Relaxed structures: Si0.375Ge0.625/Si on Ge(001)

Each layer is strained to the substrate's lattice, and an alloy is one quasirandom cell.

A superlattice of the two layers (Ge28Si68), relaxed in r2SCAN:
96
Lattice="7.9903 0 0 0 7.9903 0 0 0 32.2801" pbc="T T T"
Si 3.997 3.997 0.643
Si 4.02 0 0.67
Si 0 4.003 0.652
Si 7.968 7.984 0.678
Si 5.992 0.019 2.011
Ge 2.002 4.028 2.008
Ge 5.991 3.975 2.008
Ge 2.002 7.959 2.021
Ge 1.997 2.004 3.395
Si 5.993 1.972 3.363
Si 2.024 5.987 3.418
Ge 5.967 6.019 3.397
Ge 4.031 1.998 4.757
Ge 7.954 1.998 4.767
Ge 0.025 5.991 4.778
Si 3.973 5.991 4.767
Ge 3.99 7.967 6.143
Ge 0.005 0.004 6.186
Ge 4.023 4.018 6.162
Ge 7.963 3.99 6.203
Ge 2.012 0.029 7.591
Ge 2.012 3.967 7.589
Si 5.979 4.003 7.565
Ge 5.978 7.982 7.566
Ge 5.961 2.026 8.948
Si 2.029 1.995 8.978
Ge 2.025 5.996 8.986
Ge 5.964 5.963 8.956
Ge 0.024 1.999 10.338
Si 3.974 1.999 10.335
Si 4.007 5.991 10.358
Ge 7.977 5.992 10.362
Si 4.022 0.005 11.662
Si 7.964 0.002 11.712
Si 0.004 3.994 11.701
Si 3.991 3.991 11.651
Si 5.981 0.027 13.029
Ge 2.011 4.027 13.039
Ge 5.98 3.966 13.029
Ge 2.011 7.959 13.029
Ge 2.004 1.995 14.414
Si 5.985 1.971 14.393
Si 2.03 5.996 14.435
Ge 5.96 6.019 14.405
Ge 4.026 1.991 15.798
Ge 7.958 1.991 15.787
Ge 0.021 5.997 15.784
Si 3.976 5.998 15.793
Si 4.001 4.019 17.129
Si 7.983 3.996 17.144
Si 3.995 7.965 17.141
Si 7.988 7.988 17.155
Si 2 3.993 18.443
Si 2 0.001 18.455
Si 5.989 4.005 18.456
Si 5.989 7.98 18.458
Si 2 1.999 19.77
Si 5.989 1.998 19.765
Si 1.997 5.99 19.768
Si 5.992 5.992 19.782
Si 3.995 1.998 21.089
Si 7.989 1.998 21.085
Si 0.002 5.992 21.092
Si 3.992 5.992 21.092
Si 0 0.001 22.406
Si 3.994 0 22.407
Si 0 3.993 22.407
Si 3.994 3.994 22.408
Si 1.997 0.001 23.725
Si 5.993 0 23.724
Si 1.997 3.994 23.725
Si 5.993 3.995 23.725
Si 1.997 1.998 25.042
Si 5.992 1.998 25.043
Si 1.997 5.993 25.042
Si 5.992 5.992 25.043
Si 0.001 1.998 26.359
Si 3.994 1.998 26.36
Si 0 5.992 26.36
Si 3.995 5.992 26.361
Si 0 0.001 27.675
Si 3.995 0.001 27.677
Si 0.002 3.995 27.679
Si 3.993 3.995 27.68
Si 1.997 0 28.993
Si 5.994 0.003 28.992
Si 1.997 3.996 29.003
Si 5.994 3.993 28.993
Si 1.994 1.992 30.316
Si 5.997 1.998 30.316
Si 1.996 5.999 30.321
Si 5.995 5.993 30.302
Si 0.002 1.994 31.64
Si 3.994 1.994 31.628
Si 4.006 5.998 31.624
Si 7.981 5.998 31.627
